Relaxed structures: P3121 AlPO4(0001) on R-3 Y6WO12(10-11)

4 cells of AlPO4(0001) on 2 of Y6WO12(10-11), with [01-10] along [10-1-2]; the film is strained by −0.5% and −1.3% in the plane and +0.3% along its normal. The learned potential PET-MAD placed the film on the substrate, for up to three pairs of terminations. DFT then relaxed up to 6 Å on each side of the interface, with the rest of the substrate held and the rest of the film rigid, and the same atoms of each slab alone.

The interface (24 Al, 168 O, 24 P, 6 W and 36 Y atoms), relaxed in r2SCAN+rVV10:
258
Lattice="5.4516 6.3453 0 -7.3853 6.3453 0 0 0 53.76" pbc="T T F"
O -3.039 7.253 6.97
O 3.379 7.253 6.97
O 0.567 2.704 7.086
O -0.4 9.049 7.086
Y -4.775 8.245 7.356
Y 1.644 8.245 7.356
O -3.413 4.144 7.834
O 3.005 4.144 7.834
Y 0.797 4.567 8.003
Y -0.17 10.912 8.003
O -6.019 6.656 8.281
O 0.4 6.656 8.281
Y -0.657 1.414 8.428
Y -1.624 7.759 8.428
O -0.98 3.817 9.197
O -1.947 10.162 9.197
O -4.101 8.564 9.518
O 2.318 8.564 9.518
W -2.797 4.142 9.623
W -3.764 10.488 9.623
O -2.63 6.002 9.8
O 3.789 6.002 9.8
O -4.756 4.468 10.07
O 1.663 4.468 10.07
Y -5.184 6.79 10.503
Y 1.234 6.79 10.503
O 0.281 1.538 10.595
O -0.686 7.883 10.595
Y 0.053 3.515 11.533
O -2.321 3.985 11.481
Y -0.914 9.86 11.533
O -3.288 10.331 11.481
Y -1.908 6.523 12.011
Y 4.51 6.523 12.011
O -6.323 5.676 12.132
O 0.095 5.676 12.132
O -4.012 7.173 12.278
O 2.406 7.173 12.278
O -0.822 2.142 13.129
O -1.789 8.487 13.129
O 1.489 3.639 13.275
O 0.522 9.984 13.275
Y -2.926 2.792 13.396
Y -3.892 9.137 13.396
Y -4.873 5.776 13.867
Y 1.546 5.776 13.867
O -2.496 5.354 13.979
O 3.923 5.354 13.979
O -5.144 7.761 14.723
O 1.274 7.761 14.723
Y 0.318 2.59 14.932
Y -0.649 8.935 14.932
O -0.076 4.934 15.366
O -1.043 11.28 15.366
O -2.151 3.307 15.626
O -3.118 9.653 15.626
W -1.934 5.22 15.826
W 4.485 5.22 15.826
O -0.749 0.787 16.026
O -1.716 7.132 16.026
O -3.792 5.506 16.286
O 2.627 5.506 16.286
Y -4.185 7.85 16.72
Y 2.234 7.85 16.72
O 1.277 2.679 16.929
O 0.31 9.024 16.929
O -1.371 5.086 17.673
O -2.338 11.431 17.673
Y -5.413 4.664 17.785
Y 1.006 4.664 17.785
Y 0.025 1.303 18.256
Y -0.942 7.648 18.256
O -5.356 6.801 18.377
O 1.062 6.801 18.377
O -2.078 1.953 18.523
O -3.045 8.298 18.523
O 0.145 3.267 19.374
O -0.822 9.612 19.374
O 2.456 4.704 19.512
Y -1.99 3.919 19.582
O -3.985 4.804 19.552
Y -2.934 10.226 19.673
O -1.565 6.392 20.059
O 4.874 6.404 20.14
Y 2.501 6.86 20.076
Y -3.924 6.95 20.179
O 2.172 8.884 20.957
Y 1.219 3.692 21.236
O -4.142 8.969 21.228
Y 0.306 10.149 21.204
O 0.835 5.951 21.381
O -5.675 6.158 21.438
O -1.12 4.281 21.733
W -0.947 6.258 21.845
O -2.113 10.742 21.928
W 5.374 6.272 21.97
O -0.693 8.135 22.058
O -2.815 6.321 22.252
O 3.539 6.595 22.257
O 0.13 1.841 22.453
Y -2.168 2.502 22.781
O -4.308 3.738 23.301
Y -3.45 9.376 23.358
O 1.799 3.802 23.509
O -0.569 6.125 23.754
O -7.017 6.119 23.995
Y 0.018 8.36 24.144
Y -3.216 5.528 24.249
O -4.331 7.627 24.233
Y 1.09 1.878 24.518
O 2.192 7.509 24.505
O -1.58 9.675 24.643
O -2.048 3.637 24.711
Y 1.356 5.4 24.921
Al -1.229 11.261 25.226
O 3.317 4.245 25.65
Al -2.569 2.287 25.667
O -5.016 5.173 25.88
O 0.072 7.017 26.119
O -0.974 1.819 26.301
O 0.7 3.607 26.274
O -2.94 6.353 26.393
O -2.1 11.679 26.715
O 1.675 8.732 26.939
P 3.926 4.677 26.984
P -4.242 5.958 27.019
P -0.375 2.979 27.164
P 0.429 7.886 27.317
O -5.143 7.139 27.459
O -1.437 3.994 27.579
O 2.929 5.723 27.555
O -0.679 8.885 27.62
O -3.243 9.918 28.048
O -4.035 5.061 28.252
O 0.146 2.311 28.418
O 0.686 6.99 28.528
Al -2.579 4.318 28.887
Al -6.06 7.503 28.919
Al -1.854 9.181 28.87
Al 1.99 5.951 29.021
O -2.995 2.798 29.614
O 1.555 4.39 29.617
O -6.704 6.065 29.622
O -2.197 7.652 29.626
O -1.84 5.272 30.16
O -1.033 10.034 30.171
O 2.806 6.771 30.309
O -5.397 8.357 30.288
P -1.763 6.69 30.737
P -0.883 11.441 30.746
P 1.95 3.461 30.767
P 2.83 8.228 30.773
O -1.212 2.169 31.252
O -4.905 5.341 31.252
O -0.333 6.928 31.252
O -4.026 10.1 31.252
O 0.983 3.706 31.928
O -2.71 6.878 31.928
O 1.862 8.465 31.928
O -1.831 11.637 31.928
Al -0.448 2.983 32.591
Al -4.141 6.156 32.591
Al 0.431 7.742 32.591
Al -3.262 10.915 32.591
O -1.501 4.18 33.277
O 3.072 5.766 33.277
O -5.193 7.353 33.277
O -0.621 8.939 33.277
O -0.044 1.887 33.884
O -3.736 5.06 33.884
O 0.836 6.646 33.884
O -2.857 9.819 33.884
P -2.522 4.301 34.405
P 2.05 5.887 34.405
P -6.215 7.473 34.405
P -1.643 9.06 34.405
O -2.993 2.929 34.886
O 1.579 4.515 34.886
O -6.685 6.102 34.886
O -2.113 7.688 34.886
O -1.866 5.033 35.574
O 2.706 6.62 35.574
O -5.558 8.206 35.574
O -0.986 9.792 35.574
Al 1.944 3.461 36.225
Al -1.749 6.634 36.225
Al 2.823 8.22 36.225
Al -0.869 11.392 36.225
O -1.068 2.222 36.887
O -4.76 5.395 36.887
O -0.188 6.981 36.887
O -3.881 10.154 36.887
O 0.834 3.681 37.552
O -2.859 6.854 37.552
O 1.713 8.44 37.552
O -1.979 11.612 37.552
P -0.44 2.997 38.046
P -4.132 6.169 38.046
P 0.44 7.756 38.046
P -3.253 10.928 38.046
O -1.367 4.088 38.568
O 3.205 5.674 38.568
O -5.059 7.26 38.568
O -0.487 8.846 38.568
O -0.156 2.006 39.173
O -3.848 5.179 39.173
O 0.724 6.765 39.173
O -2.969 9.938 39.173
Al -2.515 4.312 39.861
Al 2.058 5.899 39.861
Al -6.207 7.485 39.861
Al -1.635 9.071 39.861
O -3.002 2.781 40.512
O 1.57 4.367 40.512
O -6.695 5.953 40.512
O -2.123 7.54 40.512
O -1.829 5.181 41.209
O 2.743 6.767 41.209
O -5.522 8.353 41.209
O -0.95 9.94 41.209
P 1.881 3.46 41.708
P -1.812 6.633 41.708
P 2.762 8.21 41.69
P -0.931 11.383 41.69
O -1.309 2.168 42.242
O -5.002 5.34 42.242
O -0.45 6.922 42.342
O -4.143 10.094 42.342
O 0.825 3.694 42.785
O -2.868 6.867 42.785
O 1.733 8.438 42.789
O -1.96 11.611 42.789
Al -0.55 2.979 43.569
Al -4.243 6.152 43.569
Al 0.412 7.763 43.645
Al -3.281 10.936 43.645
O -1.49 4.34 44.275
O 3.058 5.829 44.325
O -5.183 7.513 44.275
O -0.634 9.002 44.325
O -0.158 1.825 44.797
O -3.85 4.998 44.797
O 0.593 6.289 44.83
O -3.099 9.462 44.83
P -2.794 4.026 45.341
P -6.486 7.198 45.341
O 1.719 4.077 45.389
Al -1.053 5.766 45.437
O -1.974 7.249 45.389
Al -4.746 8.938 45.437
O 2.29 8.958 45.398
O -1.402 12.13 45.398
P 2.025 5.615 45.453
P -1.667 8.787 45.453
O -2.04 4.739 46.507
O -5.732 7.912 46.507
O 2.23 6.152 46.785
O -1.463 9.325 46.785

The strained slab of P3121 AlPO4(0001) alone (24 Al, 96 O and 24 P atoms), relaxed in r2SCAN+rVV10:
144
Lattice="5.4516 6.3453 0 -7.3853 6.3453 0 0 0 34.56" pbc="T T F"
O -0.121 8.628 6.696
O -0.712 3.497 6.861
O -5.081 5.045 6.996
O -2.718 10.23 6.991
O -2.848 5.784 7.307
Al -0.926 10.242 7.3
Al -2.292 4.091 7.37
O 2.038 9.155 7.761
P -4.234 5.818 8.025
P 0.697 8.424 7.986
P -0.05 3.578 8.277
O 1.062 4.553 8.358
P -2.965 10.931 8.376
O 3.353 5.638 8.531
O -4.829 7.149 8.464
O -1.56 11.509 8.564
O 0.956 7.108 8.665
O 0.205 2.199 8.863
O -0.325 9.23 8.907
O -1.382 4.178 8.983
O -3.991 5.044 9.347
O -3.157 9.788 9.414
Al 1.931 5.849 9.577
Al -6.024 7.559 9.775
Al -1.687 9.128 10.105
Al -2.646 4.371 10.22
O -2.06 7.52 10.645
O -3.108 2.845 10.741
O 1.508 4.669 10.82
O -6.629 6.26 10.797
O 1.904 2.233 11.098
O 2.703 6.849 11.091
O -0.997 10.105 11.316
O -1.824 5.189 11.463
P 1.931 3.594 11.801
P 2.808 8.188 11.809
P -0.883 11.534 11.832
P -1.739 6.649 11.87
O -1.212 2.17 12.333
O -4.905 5.343 12.333
O -0.333 6.929 12.333
O -4.025 10.102 12.333
O 0.983 3.707 13.009
O -2.71 6.88 13.009
O 1.862 8.466 13.009
O -1.83 11.639 13.009
Al -0.448 2.985 13.672
Al -4.141 6.157 13.672
Al 0.431 7.744 13.672
Al -3.261 10.916 13.672
O -1.5 4.181 14.358
O 3.072 5.768 14.358
O -5.193 7.354 14.358
O -0.621 8.94 14.358
O -0.044 1.889 14.965
O -3.736 5.062 14.965
O 0.836 6.648 14.965
O -2.857 9.82 14.965
P -2.522 4.302 15.486
P 2.05 5.888 15.486
P -6.215 7.475 15.486
P -1.643 9.061 15.486
O -2.993 2.93 15.967
O 1.58 4.517 15.967
O -6.685 6.103 15.967
O -2.113 7.689 15.967
O -1.866 5.035 16.655
O 2.706 6.621 16.655
O -5.558 8.207 16.655
O -0.986 9.793 16.655
Al 1.944 3.462 17.306
Al -1.749 6.635 17.306
Al 2.823 8.221 17.306
Al -0.869 11.394 17.306
O -1.067 2.224 17.968
O -4.76 5.396 17.968
O -0.188 6.983 17.968
O -3.881 10.155 17.968
O 0.834 3.682 18.633
O -2.859 6.855 18.633
O 1.713 8.441 18.633
O -1.979 11.614 18.633
P -0.439 2.998 19.127
P -4.132 6.171 19.127
P 0.44 7.757 19.127
P -3.253 10.93 19.127
O -1.367 4.089 19.649
O 3.206 5.675 19.649
O -5.059 7.262 19.649
O -0.487 8.848 19.649
O -0.156 2.007 20.254
O -3.848 5.18 20.254
O 0.724 6.766 20.254
O -2.969 9.939 20.254
Al -2.515 4.314 20.942
Al 2.058 5.9 20.942
Al -6.207 7.487 20.942
Al -1.635 9.073 20.942
O -3.002 2.782 21.593
O 1.57 4.368 21.593
O -6.695 5.955 21.593
O -2.123 7.541 21.593
O -1.829 5.182 22.29
O 2.743 6.768 22.29
O -5.522 8.355 22.29
O -0.949 9.941 22.29
P 1.881 3.461 22.789
P -1.812 6.634 22.789
P 2.762 8.211 22.771
P -0.931 11.384 22.771
O -1.309 2.169 23.323
O -5.002 5.342 23.323
O -0.45 6.923 23.423
O -4.143 10.096 23.423
O 0.825 3.696 23.866
O -2.868 6.868 23.866
O 1.733 8.44 23.87
O -1.96 11.612 23.87
Al -0.55 2.981 24.65
Al -4.242 6.153 24.65
Al 0.412 7.765 24.727
Al -3.281 10.937 24.727
O -1.49 4.341 25.356
O 3.058 5.83 25.406
O -5.183 7.514 25.356
O -0.634 9.003 25.406
O -0.158 1.827 25.878
O -3.85 5 25.878
O 0.594 6.291 25.911
O -3.099 9.463 25.911
P -2.794 4.027 26.422
P -6.486 7.2 26.422
O 1.719 4.078 26.47
P 2.025 5.616 26.535
Al -1.053 5.767 26.518
O -1.973 7.251 26.47
P -1.667 8.789 26.535
Al -4.746 8.94 26.518
O 2.291 8.959 26.479
O -1.402 12.132 26.479
O -2.039 4.74 27.588
O -5.732 7.913 27.588
O 2.23 6.153 27.866
O -1.463 9.326 27.866

The interface (24 Al, 168 O, 24 P, 6 W and 36 Y atoms), relaxed in r2SCAN+rVV10:
258
Lattice="5.4516 6.3453 0 -7.3853 6.3453 0 0 0 53.76" pbc="T T F"
O -0.957 5.698 6.727
O -1.924 12.043 6.727
O -2.548 2.606 7.004
O -3.515 8.952 7.004
Y -2.742 6.558 7.105
Y 3.676 6.558 7.105
O -3.786 4.826 8.127
O 2.632 4.826 8.127
O -5.138 7.383 8.138
O 1.28 7.383 8.138
W -4.839 9.185 8.201
W 1.58 9.185 8.201
O 0.691 3.163 8.338
O -0.276 9.508 8.338
Y -6.251 5.489 8.549
Y 0.167 5.489 8.549
O -1.844 6.786 8.989
O 4.575 6.786 8.989
O -3.115 2.874 9.873
O -4.082 9.22 9.873
Y -0.77 2.377 9.976
Y -1.736 8.722 9.976
O -0.876 4.525 10.427
Y -2.921 5.376 10.376
Y 3.497 5.376 10.376
O -1.843 10.87 10.427
O -5.021 6.01 10.643
O 1.397 6.01 10.643
O -2.716 7.333 11.519
O 3.702 7.333 11.519
O 0.583 2.51 11.671
O -0.384 8.855 11.671
Y -4.832 7.923 11.786
Y 1.586 7.923 11.786
Y 0.579 4.65 12.249
Y -0.388 10.995 12.249
O -3.463 4.229 12.361
O 2.956 4.229 12.361
O -6.111 6.636 13.104
O 0.308 6.636 13.104
Y -0.649 1.464 13.313
Y -1.616 7.81 13.313
O -1.043 3.809 13.748
O -2.009 10.154 13.748
O -4.085 8.527 14.008
O 2.334 8.527 14.008
W -2.9 4.095 14.208
W 3.518 4.095 14.208
O -2.683 6.007 14.407
O 3.736 6.007 14.407
O -4.758 4.38 14.667
O 1.66 4.38 14.667
Y -5.152 6.725 15.102
Y 1.267 6.725 15.102
O 0.31 1.553 15.311
O -0.657 7.899 15.311
O -2.338 3.96 16.055
O -3.305 10.306 16.055
Y 0.039 3.539 16.167
Y -0.928 9.884 16.167
Y -1.908 6.523 16.638
Y 4.51 6.523 16.638
O -6.323 5.676 16.759
O 0.095 5.676 16.759
O -4.012 7.173 16.904
O 2.406 7.173 16.904
O -0.822 2.142 17.756
O -1.789 8.487 17.756
O 1.489 3.639 17.901
O 0.522 9.984 17.901
Y -2.926 2.792 18.022
Y -3.892 9.137 18.022
Y -4.873 5.776 18.493
Y 1.546 5.776 18.493
O -2.496 5.354 18.605
O 3.923 5.354 18.605
O -5.144 7.761 19.349
O 1.274 7.761 19.349
Y -0.652 8.923 19.54
Y 0.306 2.571 19.577
O -0.077 4.935 19.967
O -1.057 11.294 19.963
O -3.164 9.629 20.197
O -2.147 3.313 20.251
W -1.953 5.245 20.434
W -2.902 11.558 20.461
O -1.736 7.141 20.688
O -0.771 0.766 20.802
O -3.792 5.529 20.842
O 2.592 5.532 20.891
Y 2.263 7.9 21.342
Y -4.222 7.898 21.378
O 0.328 8.997 21.503
O 1.225 2.718 21.621
O -2.392 11.162 22.209
Y 0.999 4.722 22.302
O -1.284 5.059 22.257
Y 0.003 10.985 22.31
O -5.505 6.814 22.933
Y -0.963 7.725 22.904
O 1.088 6.794 22.994
Y -0.017 1.437 23.159
O -2.192 2.173 23.306
O -3.179 8.308 23.316
O -3.808 5.014 23.608
O -0.75 9.604 23.922
Y -2.016 4.194 24.212
O 2.468 4.547 24.287
Y -2.667 10.437 24.347
O 0.103 3.446 24.365
O 4.545 6.29 24.433
Y -4.127 6.798 24.623
Y 2.561 6.865 24.623
O -1.477 6.475 24.786
Al 1.305 4.022 25.468
O -6.079 7.295 25.826
O -3.223 4.598 26.147
O -2.676 8.508 26.245
O 1.046 5.621 26.294
Al -1.395 7.193 26.31
O -1.656 10.754 26.599
O 2.33 7.626 26.792
O 1.745 3.096 26.914
P 1.365 1.612 27.189
P -1.97 9.477 27.271
P 1.875 6.338 27.431
P -2.603 4.765 27.514
O -1.872 6.125 27.559
O -0.707 8.478 27.577
O -1.53 3.712 27.777
O 3.066 5.472 27.849
O -4.901 7.268 27.995
O 0.107 1.608 28.1
O -3.668 4.761 28.621
O 0.933 6.485 28.619
O -2.719 9.573 28.592
Al -0.923 2.698 29.051
Al 3.558 4.459 29.179
Al -4.694 6.044 29.213
Al -0.179 7.68 29.176
O -6.159 5.352 29.844
O -2.352 2.115 29.893
O 2.182 3.73 29.896
O -1.55 6.979 29.924
O -0.202 3.64 30.375
O 0.662 8.554 30.409
O 4.299 5.321 30.495
O -3.972 6.869 30.558
P 1.155 3.984 30.996
P -2.563 7.171 31.037
P 2.071 8.756 30.988
P -1.674 11.926 31.01
O 0.308 0.677 31.508
O -3.384 3.85 31.508
O 1.188 5.436 31.508
O -2.505 8.609 31.508
O 1.498 3.079 32.183
O -2.195 6.251 32.183
O 2.377 7.838 32.183
O -1.316 11.01 32.183
Al 0.999 1.555 32.846
Al -2.694 4.728 32.846
Al 1.878 6.314 32.846
Al -1.814 9.487 32.846
O -1.352 3.868 33.532
O 3.22 5.454 33.532
O -5.045 7.04 33.532
O -0.473 8.627 33.532
O -0.145 1.79 34.14
O -3.838 4.963 34.14
O 0.734 6.549 34.14
O -2.959 9.722 34.14
P -1.079 2.876 34.66
P 3.493 4.462 34.66
P -4.772 6.048 34.66
P -0.2 7.635 34.66
O -2.364 2.204 35.141
O 2.208 3.791 35.141
O -6.057 5.377 35.141
O -1.485 6.963 35.141
O -0.454 3.635 35.829
O 4.118 5.222 35.829
O -4.146 6.808 35.829
O 0.426 8.394 35.829
Al 1.111 3.992 36.481
Al -2.582 7.165 36.481
Al 1.99 8.751 36.481
Al -1.703 11.924 36.481
O 0.34 0.828 37.143
O -3.353 4.001 37.143
O 1.219 5.587 37.143
O -2.474 8.76 37.143
O 1.495 2.928 37.807
O -2.197 6.1 37.807
O 2.375 7.687 37.807
O -1.318 10.859 37.807
P 1.011 1.566 38.301
P -2.682 4.738 38.301
P 1.89 6.325 38.301
P -1.803 9.497 38.301
O -1.464 3.986 38.824
O 3.108 5.572 38.824
O -5.157 7.159 38.824
O -0.584 8.745 38.824
O -0.011 1.697 39.429
O -3.704 4.87 39.429
O 0.868 6.456 39.429
O -2.825 9.629 39.429
Al -1.069 2.885 40.116
Al 3.504 4.472 40.116
Al -4.761 6.058 40.116
Al -0.189 7.644 40.116
O -2.509 2.172 40.767
O 2.063 3.759 40.767
O -6.202 5.345 40.767
O -1.63 6.931 40.767
O -0.314 3.694 41.465
O 4.259 5.28 41.465
O -4.006 6.866 41.465
O 0.566 8.453 41.465
P 1.11 3.93 41.946
P -2.582 7.102 41.946
P 1.999 8.688 41.964
P -1.694 11.861 41.964
O 1.202 5.34 42.498
O -2.491 8.513 42.498
O 0.32 0.56 42.597
O -3.372 3.733 42.597
O 1.491 2.947 43.044
O -2.202 6.119 43.044
O 2.39 7.68 43.041
O -1.303 10.852 43.041
Al 1.89 6.213 43.824
Al -1.803 9.386 43.824
Al 1.023 1.539 43.901
Al -2.67 4.712 43.901
O 3.376 5.489 44.53
O -0.316 8.661 44.53
O -1.288 3.864 44.58
O -4.981 7.037 44.58
O -0.462 1.497 45.086
O -4.155 4.669 45.086
O 0.69 6.427 45.052
O -3.003 9.6 45.052
P 3.262 4.152 45.597
P -0.43 7.325 45.597
O 2.633 8.621 45.645
O -1.06 11.794 45.645
P -1.345 2.811 45.709
O 1.92 3.576 45.653
P -5.037 5.983 45.709
Al 4.72 6.135 45.693
O -1.772 6.749 45.653
Al 1.027 9.308 45.693
O 3.854 5.006 46.763
O 0.161 8.178 46.763
O -0.844 3.094 47.04
O -4.537 6.266 47.04

The interface (24 Al, 168 O, 24 P, 6 W and 36 Y atoms), relaxed in r2SCAN+rVV10:
258
Lattice="5.4516 6.3453 0 -7.3853 6.3453 0 0 0 53.76" pbc="T T F"
O -3.104 2.957 6.976
O -4.07 9.302 6.976
Y -1.005 2.535 7.101
Y -1.972 8.88 7.101
O -0.96 4.581 7.553
Y -3.055 5.119 7.601
Y 3.364 5.119 7.601
O -1.926 10.927 7.553
O -4.982 6.046 7.687
O 1.437 6.046 7.687
O -2.642 7.29 8.429
O 3.776 7.29 8.429
O 0.517 2.553 8.676
Y -4.852 7.969 8.682
Y 1.567 7.969 8.682
O -0.449 8.898 8.676
Y 0.474 4.734 9.208
Y -0.493 11.079 9.208
O -3.574 4.269 9.496
O 2.845 4.269 9.496
O -6.118 6.669 10.165
O 0.3 6.669 10.165
Y -0.646 1.453 10.369
Y -1.613 7.798 10.369
O -1.067 3.812 10.795
O -2.034 10.157 10.795
O -4.063 8.526 11.036
O 2.356 8.526 11.036
W -2.922 4.072 11.307
W 3.497 4.072 11.307
O -2.678 6.007 11.474
O 3.741 6.007 11.474
O -4.735 4.374 11.829
O 1.683 4.374 11.829
Y -5.152 6.725 12.169
Y 1.267 6.725 12.169
O 0.31 1.553 12.378
O -0.657 7.899 12.378
O -2.338 3.96 13.121
O -3.305 10.306 13.121
Y 0.039 3.539 13.234
Y -0.928 9.884 13.234
Y -1.908 6.523 13.705
Y 4.51 6.523 13.705
O -6.323 5.676 13.826
O 0.095 5.676 13.826
O -4.012 7.173 13.971
O 2.406 7.173 13.971
O -0.822 2.142 14.823
O -1.789 8.487 14.823
O 1.489 3.639 14.968
O 0.522 9.984 14.968
Y -2.926 2.792 15.089
Y -3.892 9.137 15.089
Y -4.873 5.776 15.56
Y 1.546 5.776 15.56
O -2.496 5.354 15.672
O 3.923 5.354 15.672
O -5.144 7.761 16.416
O 1.274 7.761 16.416
Y 0.318 2.59 16.625
Y -0.649 8.935 16.625
O -0.076 4.934 17.06
O -1.043 11.28 17.06
O -2.151 3.307 17.32
O -3.118 9.653 17.32
W -1.934 5.22 17.519
W 4.485 5.22 17.519
O -0.749 0.787 17.719
O -1.716 7.132 17.719
O -3.792 5.506 17.979
O 2.627 5.506 17.979
Y -4.185 7.85 18.414
Y 2.234 7.85 18.414
O 1.277 2.679 18.623
O 0.31 9.024 18.623
O -1.371 5.086 19.366
O -2.338 11.431 19.366
Y -5.413 4.664 19.478
Y 1.006 4.664 19.478
Y -0.971 7.68 19.94
Y 0.026 1.327 19.994
O -5.371 6.79 19.979
O 1.009 6.805 20.092
O -3.081 8.316 20.241
O -2.14 1.977 20.253
O 0.13 3.282 20.995
O -0.769 9.571 21.156
Y -1.987 3.954 21.308
O 2.406 4.741 21.288
O -4.041 4.813 21.258
Y -2.887 10.305 21.312
O 4.614 6.355 21.785
Y -4.108 6.978 21.84
Y 2.429 6.961 21.834
O -1.717 6.43 21.977
O -6.201 7.477 22.528
Y 1.328 3.544 22.85
O -3.806 8.991 22.837
O 2.282 9.044 22.84
Y 0.371 10.067 23.021
O -0.903 4.274 23.279
O 0.872 6.139 23.342
O -1.781 11.078 23.421
W -0.112 0.274 23.544
W -0.887 6.345 23.606
O -4.534 5.718 23.919
O 3.607 7.035 23.911
O -1.017 8.128 23.948
O 0.153 1.993 24.516
Y -1.943 2.902 24.68
Y -3.019 9.699 24.765
O 2.27 3.645 24.917
O -1.969 5.756 24.977
Al -3.67 5.977 25.385
O 1.262 9.398 25.481
O -2.092 12.259 25.575
Al 1.096 2.797 25.856
O -3.678 7.659 25.941
O -0.288 3.926 26.127
O 0.803 6.201 26.66
O 0.881 1.435 26.927
O -3.832 5.022 26.868
O -2.492 9.515 26.926
P -0.016 0.198 26.994
P 1.382 9.839 26.95
P 0.401 4.887 27.175
P -3.008 8.148 27.299
O -2.835 2.751 27.523
O 1.629 3.909 27.536
O 4.067 6.874 27.616
O -1.92 7.169 27.684
O 0.233 9.577 27.924
O -1.213 11.916 27.857
O -0.495 4.838 28.418
O -4.089 8.14 28.369
Al 3.007 7.804 28.699
Al 2.11 2.929 28.932
Al -0.701 10.691 28.917
Al -1.56 6.07 28.98
O 0.755 2.142 29.629
O -2.982 5.332 29.611
O 1.664 7.006 29.555
O -2.116 10.011 29.633
O -1.638 2.1 30.137
O -5.358 5.199 30.233
O 2.863 3.777 30.255
O -0.755 6.905 30.256
P -0.26 2.394 30.736
P -3.968 5.561 30.749
P 0.671 7.163 30.725
P -3.094 10.327 30.758
O -0.207 3.839 31.239
O 4.365 5.425 31.239
O -3.899 7.012 31.239
O 0.673 8.598 31.239
O 0.103 1.482 31.915
O -3.59 4.654 31.915
O 0.982 6.241 31.915
O -2.71 9.413 31.915
Al 0.484 4.717 32.578
Al 5.056 6.304 32.578
Al -3.209 7.89 32.578
Al 1.363 9.476 32.578
O 1.825 3.857 33.264
O -1.867 7.03 33.264
O 2.705 8.616 33.264
O -0.988 11.789 33.264
O -0.661 4.952 33.871
O 3.912 6.538 33.871
O -4.353 8.125 33.871
O 0.219 9.711 33.871
P 2.098 2.865 34.392
P -1.594 6.038 34.392
P 2.978 7.624 34.392
P -0.715 10.797 34.392
O 0.813 2.194 34.873
O -2.88 5.366 34.873
O 1.693 6.953 34.873
O -2 10.125 34.873
O -1.849 2.038 35.561
O 2.724 3.625 35.561
O -5.541 5.211 35.561
O -0.969 6.797 35.561
Al -0.284 2.395 36.212
Al -3.977 5.568 36.212
Al 0.595 7.154 36.212
Al -3.097 10.327 36.212
O -0.176 3.99 36.875
O 4.396 5.577 36.875
O -3.868 7.163 36.875
O 0.704 8.749 36.875
O 0.101 1.331 37.539
O -3.592 4.503 37.539
O 0.98 6.09 37.539
O -2.713 9.262 37.539
P 0.495 4.728 38.033
P 5.068 6.314 38.033
P -3.197 7.901 38.033
P 1.375 9.487 38.033
O 1.714 3.976 38.555
O -1.979 7.148 38.555
O 2.593 8.735 38.555
O -1.1 11.907 38.555
O -0.527 4.859 39.161
O 4.045 6.445 39.161
O -4.219 8.032 39.161
O 0.353 9.618 39.161
Al 2.109 2.875 39.848
Al -1.584 6.047 39.848
Al 2.988 7.634 39.848
Al -0.704 10.806 39.848
O 0.668 2.162 40.499
O -3.025 5.335 40.499
O 1.548 6.921 40.499
O -2.145 10.093 40.499
O -1.708 2.097 41.197
O 2.864 3.683 41.197
O -5.401 5.27 41.197
O -0.829 6.856 41.197
P -0.284 2.333 41.677
P -3.977 5.505 41.677
P 0.604 7.091 41.695
P -3.089 10.264 41.695
O -0.193 3.743 42.23
O -3.886 6.916 42.23
O 4.377 5.309 42.329
O 0.685 8.481 42.329
O 0.096 1.35 42.776
O -3.597 4.522 42.776
O 0.995 6.083 42.772
O -2.698 9.255 42.772
Al 0.495 4.616 43.556
Al 5.08 6.287 43.633
Al -3.198 7.789 43.556
Al 1.387 9.46 43.633
O 1.982 3.892 44.262
O -1.711 7.064 44.262
O 2.769 8.613 44.312
O -0.924 11.785 44.312
O -0.705 4.83 44.784
O 3.595 6.245 44.818
O -4.397 8.003 44.784
O -0.098 9.418 44.818
P 1.868 2.556 45.328
P -1.825 5.728 45.328
O 0.526 1.979 45.385
Al 3.325 4.538 45.424
O -3.167 5.152 45.385
O 1.238 7.024 45.377
P 2.712 7.559 45.441
Al -0.367 7.711 45.424
O -2.455 10.197 45.377
P -0.98 10.732 45.441
O 2.459 3.409 46.494
O -1.234 6.581 46.494
O 3.213 7.842 46.772
O -0.48 11.015 46.772
